Relaxed structures from a DFT study of interstitial H at the 30° Shockley partial in Ge (Fd-3m)

They can include metastable forms and reference structures, such as a clean host or a free molecule. Learned potentials proposed many of the starting structures, and made any amorphous part.

The defect in the dipole's cell (Ge576H, charge +1), relaxed in r2SCAN:
577
Lattice="21.4749 -19.7064 0.976 20.3655 19.7064 -0.8394 0 0 16.0607" pbc="T T T"
Ge 12.515 9.418 -0.336
Ge 28.772 10.252 -0.285
Ge 17.225 6.143 -0.162
Ge 26.492 6.964 -0.189
Ge 26.472 9.414 -0.199
Ge 14.855 10.23 -0.215
Ge 14.883 12.7 -0.19
Ge 21.941 2.859 -0.052
Ge 17.28 3.685 -0.093
Ge 24.243 3.686 -0.078
Ge 24.188 6.14 -0.136
Ge 19.546 6.957 -0.134
Ge 19.527 9.416 -0.15
Ge 21.846 10.233 -0.146
Ge 21.854 12.691 -0.117
Ge 17.222 13.512 -0.125
Ge 24.168 13.513 -0.144
Ge 24.205 15.97 -0.078
Ge 17.284 15.973 -0.046
Ge 19.623 16.806 -0.024
Ge 19.748 -0.417 0.086
Ge 15.199 0.404 0.073
Ge 22.048 0.404 0.062
Ge 12.934 -0.43 0.153
Ge 12.97 -2.9 0.286
Ge 26.883 -2.87 0.275
Ge 29.326 -6.956 0.43
Ge 10.747 -6.301 0.458
Ge 31.663 -6.104 0.533
Ge 10.741 -3.895 0.458
Ge 31.669 -3.609 0.482
Ge 8.411 -7.022 0.581
Ge 6.141 -2.895 0.699
Ge 34.039 -2.838 0.879
Ge 6.202 -0.41 0.873
Ge 3.945 0.428 0.97
Ge 41.298 -0.428 1.107
Ge 39.017 0.419 1.172
Ge 4.232 2.885 1.2
Ge 34.26 -0.388 1.345
Ge 6.602 3.685 1.281
Ge 6.648 6.152 1.368
Ge 34.565 3.776 1.495
Ge 34.587 6.215 1.539
Ge 8.997 6.936 1.581
Ge 11.347 10.262 1.643
Ge 32.261 3.009 1.727
Ge 13.713 6.134 1.748
Ge 29.949 7.03 1.682
Ge 29.941 9.465 1.699
Ge 9.598 -0.653 1.792
Ge 11.435 2.809 1.753
Ge 13.755 3.668 1.833
Ge 27.662 6.162 1.809
Ge 16.042 6.955 1.829
Ge 16.032 9.418 1.807
Ge 25.313 10.228 1.818
Ge 25.313 12.678 1.843
Ge 18.458 2.861 1.939
Ge 25.411 2.867 1.932
Ge 20.77 3.68 1.944
Ge 27.701 3.708 1.87
Ge 20.713 6.136 1.884
Ge 23.025 6.956 1.872
Ge 23.002 9.41 1.858
Ge 18.36 10.233 1.855
Ge 18.378 12.694 1.885
Ge 20.704 13.515 1.902
Ge 30.088 -0.398 2.038
Ge 25.533 0.411 2.035
Ge 20.756 15.973 1.975
Ge 23.077 16.805 1.955
Ge 16.288 -0.419 2.134
Ge 23.24 -0.42 2.068
Ge 11.748 0.382 2.134
Ge 18.588 0.408 2.091
Ge 18.77 -16.815 2.192
Ge 21.092 -15.985 2.17
Ge 21.141 -13.526 2.246
Ge 21.066 -3.692 2.211
Ge 16.422 -2.875 2.225
Ge 23.377 -2.874 2.217
Ge 16.529 -12.682 2.305
Ge 23.467 -12.709 2.263
Ge 16.527 -10.232 2.331
Ge 23.481 -10.247 2.296
Ge 18.838 -9.417 2.292
Ge 25.81 -9.435 2.345
Ge 18.813 -6.963 2.279
Ge 25.796 -6.972 2.325
Ge 14.174 -6.162 2.346
Ge 21.125 -6.147 2.269
Ge 14.129 -3.708 2.291
Ge 28.08 -3.686 2.325
Ge 28.125 -6.152 2.407
Ge 9.581 -3.009 2.432
Ge 30.4 -2.827 2.406
Ge 32.238 0.648 2.354
Ge 30.493 -10.284 2.512
Ge 11.896 -9.453 2.457
Ge 11.882 -7.016 2.479
Ge 32.845 -6.958 2.575
Ge 7.254 -6.216 2.608
Ge 7.276 -3.778 2.652
Ge 35.193 -6.171 2.781
Ge 7.574 0.374 2.8
Ge 35.242 -3.703 2.865
Ge 37.61 -2.899 2.944
Ge 2.837 -0.429 2.973
Ge 0.556 0.416 3.032
Ge 37.896 -0.441 3.167
Ge 35.641 0.403 3.26
Ge 7.8 2.821 3.271
Ge 35.703 2.888 3.443
Ge 10.176 6.077 3.625
Ge 33.43 7.019 3.565
Ge 10.172 3.581 3.686
Ge 31.095 3.894 3.694
Ge 31.093 6.301 3.692
Ge 12.512 6.933 3.727
Ge 12.517 9.417 3.68
Ge 28.783 10.25 3.734
Ge 26.5 6.973 3.824
Ge 26.476 9.423 3.816
Ge 14.854 10.234 3.801
Ge 14.878 12.705 3.826
Ge 14.95 2.853 3.885
Ge 28.869 2.893 3.869
Ge 17.273 3.678 3.925
Ge 24.248 3.687 3.935
Ge 17.219 6.137 3.855
Ge 24.196 6.142 3.879
Ge 19.541 6.954 3.883
Ge 19.526 9.414 3.866
Ge 21.846 10.234 3.87
Ge 21.861 12.693 3.898
Ge 17.217 13.513 3.896
Ge 24.179 13.514 3.87
Ge 24.226 15.972 3.934
Ge 28.899 0.422 4.009
Ge 21.946 2.861 3.963
Ge 17.273 15.974 3.975
Ge 19.609 16.805 3.997
Ge 19.788 -0.415 4.092
Ge 26.636 -0.417 4.085
Ge 15.076 0.401 4.122
Ge 22.084 0.407 4.07
Ge 22.224 -16.818 4.169
Ge 17.639 -15.976 4.222
Ge 24.563 -15.988 4.193
Ge 17.593 -3.694 4.233
Ge 24.556 -3.699 4.248
Ge 19.896 -2.87 4.206
Ge 12.768 -0.455 4.232
Ge 17.674 -13.519 4.291
Ge 24.621 -13.527 4.274
Ge 19.99 -12.7 4.263
Ge 26.961 -12.717 4.341
Ge 19.994 -10.242 4.295
Ge 15.369 -9.417 4.348
Ge 22.315 -9.427 4.3
Ge 15.346 -6.968 4.341
Ge 22.292 -6.969 4.286
Ge 24.614 -6.157 4.315
Ge 17.651 -6.148 4.288
Ge 12.972 -2.901 4.308
Ge 26.871 -2.866 4.29
Ge 13.069 -10.257 4.431
Ge 26.986 -10.248 4.367
Ge 29.334 -6.953 4.441
Ge 29.326 -9.437 4.49
Ge 10.699 -6.168 4.484
Ge 31.672 -6.101 4.539
Ge 10.683 -3.706 4.49
Ge 31.687 -3.607 4.476
Ge 8.404 -7.012 4.601
Ge 6.185 -2.927 4.707
Ge 6.398 -0.46 4.823
Ge 34.077 -2.861 4.87
Ge 4.096 0.406 4.941
Ge 32.311 0.642 4.928
Ge 34.449 -0.426 5.234
Ge 41.241 -0.43 5.162
Ge 38.962 0.417 5.227
Ge 4.255 2.875 5.206
Ge 6.616 3.677 5.277
Ge 6.657 6.147 5.373
Ge 34.589 3.785 5.469
Ge 34.596 6.221 5.544
Ge 32.296 2.998 5.593
Ge 9.003 6.935 5.59
Ge 29.945 7.034 5.73
Ge 29.941 9.468 5.735
Ge 11.347 10.264 5.657
Ge 11.404 2.791 5.784
Ge 13.702 6.122 5.768
Ge 27.658 6.164 5.828
Ge 16.034 6.948 5.845
Ge 16.028 9.413 5.82
Ge 25.312 10.225 5.836
Ge 30.266 -0.37 5.928
Ge 13.737 3.65 5.853
Ge 27.698 3.71 5.868
Ge 20.715 6.137 5.898
Ge 23.027 6.955 5.886
Ge 23.001 9.409 5.874
Ge 18.359 10.229 5.87
Ge 18.381 12.691 5.898
Ge 25.308 12.674 5.866
Ge 20.707 13.514 5.914
Ge 18.463 2.862 5.953
Ge 25.408 2.868 5.953
Ge 20.773 3.681 5.959
Ge 20.761 15.973 5.984
Ge 23.086 16.807 5.962
Ge 16.325 -0.421 6.102
Ge 23.217 -0.421 6.112
Ge 18.615 0.409 6.078
Ge 25.505 0.413 6.082
Ge 18.762 -16.816 6.21
Ge 21.085 -15.983 6.191
Ge 21.063 -3.692 6.228
Ge 16.427 -2.876 6.232
Ge 23.374 -2.874 6.234
Ge 21.137 -13.524 6.264
Ge 16.536 -12.677 6.312
Ge 23.463 -12.702 6.281
Ge 16.529 -10.228 6.345
Ge 23.482 -10.241 6.311
Ge 18.84 -9.415 6.308
Ge 18.811 -6.962 6.299
Ge 25.805 -6.963 6.338
Ge 21.124 -6.147 6.287
Ge 14.135 -3.711 6.312
Ge 28.1 -3.667 6.331
Ge 11.574 0.356 6.256
Ge 11.896 -9.457 6.441
Ge 25.813 -9.428 6.361
Ge 11.887 -7.021 6.441
Ge 14.179 -6.164 6.353
Ge 28.138 -6.139 6.416
Ge 30.433 -2.807 6.397
Ge 30.494 -10.285 6.525
Ge 32.84 -6.956 6.59
Ge 7.247 -6.222 6.635
Ge 9.548 -2.999 6.582
Ge 7.254 -3.786 6.705
Ge 35.187 -6.171 6.802
Ge 35.235 -3.703 6.888
Ge 2.895 -0.425 6.935
Ge 7.391 0.412 6.925
Ge 37.594 -2.894 6.967
Ge 0.607 0.416 7.009
Ge 37.781 -0.426 7.217
Ge 9.529 -0.647 7.257
Ge 35.498 0.454 7.298
Ge 7.764 2.844 7.305
Ge 35.671 2.92 7.455
Ge 10.167 6.082 7.644
Ge 33.435 7.024 7.573
Ge 10.154 3.588 7.708
Ge 31.136 3.742 7.656
Ge 31.135 6.196 7.687
Ge 12.506 6.935 7.743
Ge 12.515 9.419 7.694
Ge 26.493 6.964 7.842
Ge 26.472 9.414 7.833
Ge 14.854 10.231 7.815
Ge 28.773 10.252 7.754
Ge 14.882 12.701 7.838
Ge 29.046 0.449 7.934
Ge 14.964 2.852 7.897
Ge 28.863 2.899 7.874
Ge 17.279 3.685 7.938
Ge 17.225 6.143 7.869
Ge 24.188 6.14 7.897
Ge 19.546 6.958 7.898
Ge 19.526 9.416 7.882
Ge 21.845 10.234 7.886
Ge 21.853 12.692 7.916
Ge 17.221 13.514 7.906
Ge 24.168 13.513 7.888
Ge 21.942 2.859 7.981
Ge 24.244 3.686 7.953
Ge 17.281 15.976 7.984
Ge 24.205 15.97 7.954
Ge 19.621 16.807 8.008
Ge 19.749 -0.417 8.122
Ge 26.745 -0.417 8.06
Ge 15.199 0.404 8.105
Ge 22.05 0.404 8.101
Ge 22.235 -16.818 8.177
Ge 17.627 -15.976 8.239
Ge 24.574 -15.991 8.198
Ge 19.89 -2.871 8.224
Ge 12.934 -0.43 8.184
Ge 17.667 -13.518 8.306
Ge 24.626 -13.529 8.282
Ge 19.986 -12.7 8.28
Ge 19.996 -10.241 8.311
Ge 22.317 -9.424 8.316
Ge 22.298 -6.965 8.3
Ge 24.621 -6.151 8.328
Ge 17.641 -6.146 8.305
Ge 17.586 -3.691 8.251
Ge 24.565 -3.692 8.26
Ge 12.97 -2.9 8.317
Ge 26.888 -2.869 8.298
Ge 26.967 -12.726 8.351
Ge 26.987 -10.254 8.379
Ge 13.053 -10.236 8.445
Ge 15.364 -9.422 8.364
Ge 15.335 -6.972 8.359
Ge 29.325 -9.439 8.503
Ge 29.328 -6.955 8.455
Ge 10.747 -6.301 8.49
Ge 10.74 -3.894 8.489
Ge 31.669 -3.608 8.486
Ge 8.411 -7.022 8.617
Ge 31.665 -6.104 8.556
Ge 6.141 -2.895 8.732
Ge 34.046 -2.87 8.892
Ge 6.202 -0.41 8.907
Ge 3.946 0.428 9.005
Ge 41.287 -0.427 9.146
Ge 39 0.418 9.204
Ge 4.233 2.885 9.232
Ge 34.321 -0.421 9.284
Ge 6.602 3.685 9.312
Ge 6.648 6.152 9.399
Ge 34.585 3.789 9.503
Ge 34.592 6.226 9.56
Ge 8.997 6.936 9.611
Ge 32.271 3.06 9.7
Ge 29.961 7.007 9.709
Ge 29.947 9.449 9.731
Ge 11.346 10.263 9.673
Ge 9.599 -0.653 9.823
Ge 11.435 2.809 9.784
Ge 13.713 6.134 9.778
Ge 27.667 6.159 9.839
Ge 16.03 9.42 9.838
Ge 25.313 10.228 9.85
Ge 32.223 0.65 9.921
Ge 13.755 3.669 9.863
Ge 27.708 3.705 9.891
Ge 20.713 6.136 9.915
Ge 16.041 6.956 9.86
Ge 23.025 6.955 9.904
Ge 23.002 9.41 9.89
Ge 18.359 10.235 9.886
Ge 18.376 12.696 9.916
Ge 25.314 12.678 9.875
Ge 20.702 13.516 9.933
Ge 30.065 -0.429 10.027
Ge 18.458 2.861 9.97
Ge 25.418 2.865 9.962
Ge 20.77 3.68 9.975
Ge 20.753 15.975 10.007
Ge 23.075 16.805 9.987
Ge 23.26 -0.419 10.101
Ge 18.586 0.407 10.124
Ge 25.565 0.41 10.061
Ge 18.765 -16.815 10.219
Ge 21.089 -15.985 10.201
Ge 21.069 -3.69 10.241
Ge 23.382 -2.873 10.247
Ge 16.287 -0.42 10.165
Ge 11.748 0.382 10.164
Ge 21.139 -13.526 10.276
Ge 16.535 -12.678 10.331
Ge 23.466 -12.709 10.293
Ge 23.481 -10.247 10.326
Ge 18.84 -9.415 10.321
Ge 18.814 -6.962 10.309
Ge 21.128 -6.145 10.299
Ge 14.129 -3.709 10.322
Ge 16.422 -2.875 10.256
Ge 16.529 -10.229 10.36
Ge 25.811 -9.436 10.375
Ge 25.797 -6.972 10.354
Ge 14.174 -6.163 10.376
Ge 28.128 -6.155 10.435
Ge 28.08 -3.689 10.352
Ge 30.41 -2.847 10.426
Ge 30.492 -10.284 10.542
Ge 11.897 -9.456 10.486
Ge 11.882 -7.018 10.51
Ge 9.581 -3.009 10.463
Ge 32.842 -6.956 10.604
Ge 7.255 -6.216 10.642
Ge 7.276 -3.778 10.685
Ge 35.191 -6.175 10.812
Ge 7.577 0.374 10.831
Ge 35.239 -3.708 10.896
Ge 37.601 -2.895 10.974
Ge 2.831 -0.428 11.006
Ge 0.548 0.417 11.066
Ge 37.846 -0.43 11.195
Ge 35.577 0.43 11.29
Ge 7.801 2.822 11.301
Ge 35.689 2.908 11.475
Ge 33.436 7.014 11.594
H 32.275 0.628 11.664
Ge 10.172 3.582 11.717
Ge 31.105 3.845 11.724
Ge 10.176 6.078 11.655
Ge 31.107 6.266 11.722
Ge 12.515 9.419 11.711
Ge 12.511 6.935 11.757
Ge 26.478 9.42 11.846
Ge 14.852 10.236 11.833
Ge 28.788 10.24 11.764
Ge 14.95 2.853 11.915
Ge 28.865 2.895 11.901
Ge 17.218 6.138 11.885
Ge 24.198 6.14 11.908
Ge 19.541 6.955 11.913
Ge 26.503 6.969 11.854
Ge 19.525 9.414 11.895
Ge 21.845 10.234 11.9
Ge 14.874 12.708 11.861
Ge 21.86 12.693 11.927
Ge 17.213 13.517 11.926
Ge 24.178 13.514 11.9
Ge 28.954 0.433 12.038
Ge 21.95 2.861 11.992
Ge 17.272 3.678 11.955
Ge 24.252 3.684 11.965
Ge 17.266 15.979 12.007
Ge 24.226 15.973 11.963
Ge 19.604 16.807 12.028
Ge 19.794 -0.415 12.12
Ge 26.677 -0.418 12.118
Ge 22.092 0.407 12.099
Ge 22.221 -16.818 12.199
Ge 24.561 -15.988 12.224
Ge 19.897 -2.87 12.236
Ge 15.074 0.401 12.153
Ge 17.636 -15.976 12.252
Ge 17.671 -13.517 12.321
Ge 24.62 -13.527 12.304
Ge 19.989 -12.7 12.294
Ge 19.994 -10.241 12.326
Ge 22.315 -9.426 12.33
Ge 22.293 -6.967 12.316
Ge 24.616 -6.156 12.346
Ge 17.652 -6.148 12.318
Ge 17.594 -3.695 12.263
Ge 24.561 -3.696 12.278
Ge 12.971 -2.902 12.339
Ge 26.879 -2.869 12.321
Ge 12.767 -0.455 12.262
Ge 26.96 -12.718 12.372
Ge 26.985 -10.248 12.397
Ge 15.369 -9.42 12.379
Ge 15.346 -6.97 12.371
Ge 13.069 -10.26 12.461
Ge 29.325 -9.438 12.52
Ge 29.331 -6.955 12.473
Ge 10.7 -6.171 12.514
Ge 10.683 -3.708 12.521
Ge 31.678 -3.61 12.513
Ge 8.407 -7.019 12.631
Ge 31.671 -6.106 12.572
Ge 6.184 -2.925 12.737
Ge 34.068 -2.881 12.907
Ge 6.399 -0.459 12.853
Ge 4.098 0.407 12.969
Ge 41.216 -0.427 13.19
Ge 4.255 2.876 13.235
Ge 34.469 -0.453 13.299
Ge 38.926 0.419 13.262
Ge 6.616 3.677 13.307
Ge 32.318 0.642 13.405
Ge 6.657 6.147 13.403
Ge 34.602 3.797 13.518
Ge 34.597 6.232 13.582
Ge 9.003 6.935 13.621
Ge 32.298 3.05 13.689
Ge 11.346 10.265 13.689
Ge 11.404 2.791 13.814
Ge 13.702 6.122 13.798
Ge 29.956 7.013 13.763
Ge 29.945 9.452 13.762
Ge 13.737 3.651 13.883
Ge 27.699 3.708 13.908
Ge 20.715 6.137 13.926
Ge 27.661 6.161 13.858
Ge 16.034 6.948 13.875
Ge 23.027 6.954 13.914
Ge 16.028 9.413 13.851
Ge 23.002 9.408 13.902
Ge 18.358 10.23 13.899
Ge 25.312 10.225 13.865
Ge 18.38 12.692 13.927
Ge 25.308 12.674 13.895
Ge 20.706 13.515 13.943
Ge 30.202 -0.404 14.046
Ge 18.463 2.862 13.982
Ge 25.41 2.866 13.983
Ge 20.773 3.681 13.987
Ge 20.761 15.974 14.013
Ge 23.086 16.807 13.991
Ge 16.325 -0.421 14.13
Ge 23.23 -0.421 14.136
Ge 18.615 0.408 14.105
Ge 25.522 0.411 14.112
Ge 18.752 -16.816 14.244
Ge 21.079 -15.984 14.221
Ge 21.133 -13.525 14.295
Ge 16.539 -12.675 14.346
Ge 23.46 -12.704 14.312
Ge 23.48 -10.243 14.342
Ge 18.841 -9.415 14.339
Ge 18.812 -6.961 14.329
Ge 21.125 -6.147 14.317
Ge 14.135 -3.713 14.343
Ge 21.065 -3.691 14.258
Ge 16.427 -2.877 14.262
Ge 23.376 -2.874 14.264
Ge 11.575 0.356 14.287
Ge 16.529 -10.227 14.377
Ge 25.811 -9.431 14.392
Ge 25.801 -6.967 14.37
Ge 14.179 -6.166 14.384
Ge 28.091 -3.679 14.368
Ge 11.898 -9.461 14.472
Ge 11.887 -7.024 14.472
Ge 28.133 -6.147 14.45
Ge 30.428 -2.84 14.451
Ge 30.494 -10.285 14.557
Ge 32.838 -6.955 14.626
Ge 9.549 -2.999 14.612
Ge 7.247 -6.222 14.662
Ge 7.254 -3.786 14.733
Ge 35.183 -6.168 14.839
Ge 35.226 -3.697 14.938
Ge 37.587 -2.892 15.003
Ge 2.893 -0.424 14.959
Ge 0.605 0.417 15.03
Ge 7.392 0.412 14.954
Ge 9.529 -0.647 15.286
Ge 37.759 -0.424 15.268
Ge 7.765 2.845 15.334
Ge 35.464 0.452 15.4
Ge 35.666 2.921 15.509
Ge 33.433 7.023 15.615
Ge 10.154 3.589 15.738
Ge 10.167 6.082 15.675
Ge 31.132 6.197 15.741
Ge 31.134 3.743 15.76
Ge 12.506 6.935 15.774
Ge 14.965 2.852 15.927
Ge 28.858 2.901 15.914
Ge 29.02 0.452 16.037
Ge 26.73 -0.418 16.111
Ge 22.234 -16.818 16.206
Ge 24.573 -15.991 16.227
Ge 17.624 -15.978 16.276
Ge 17.665 -13.519 16.342
Ge 24.626 -13.53 16.312
Ge 19.984 -12.701 16.312
Ge 19.995 -10.243 16.342
Ge 22.315 -9.426 16.347
Ge 22.296 -6.967 16.331
Ge 17.641 -6.147 16.335
Ge 17.586 -3.692 16.28
Ge 24.562 -3.693 16.292
Ge 19.889 -2.871 16.253
Ge 26.967 -12.726 16.381
Ge 26.986 -10.254 16.41
Ge 15.363 -9.423 16.396
Ge 15.335 -6.973 16.39
Ge 24.619 -6.153 16.361
Ge 13.052 -10.237 16.479
Ge 29.324 -9.44 16.535
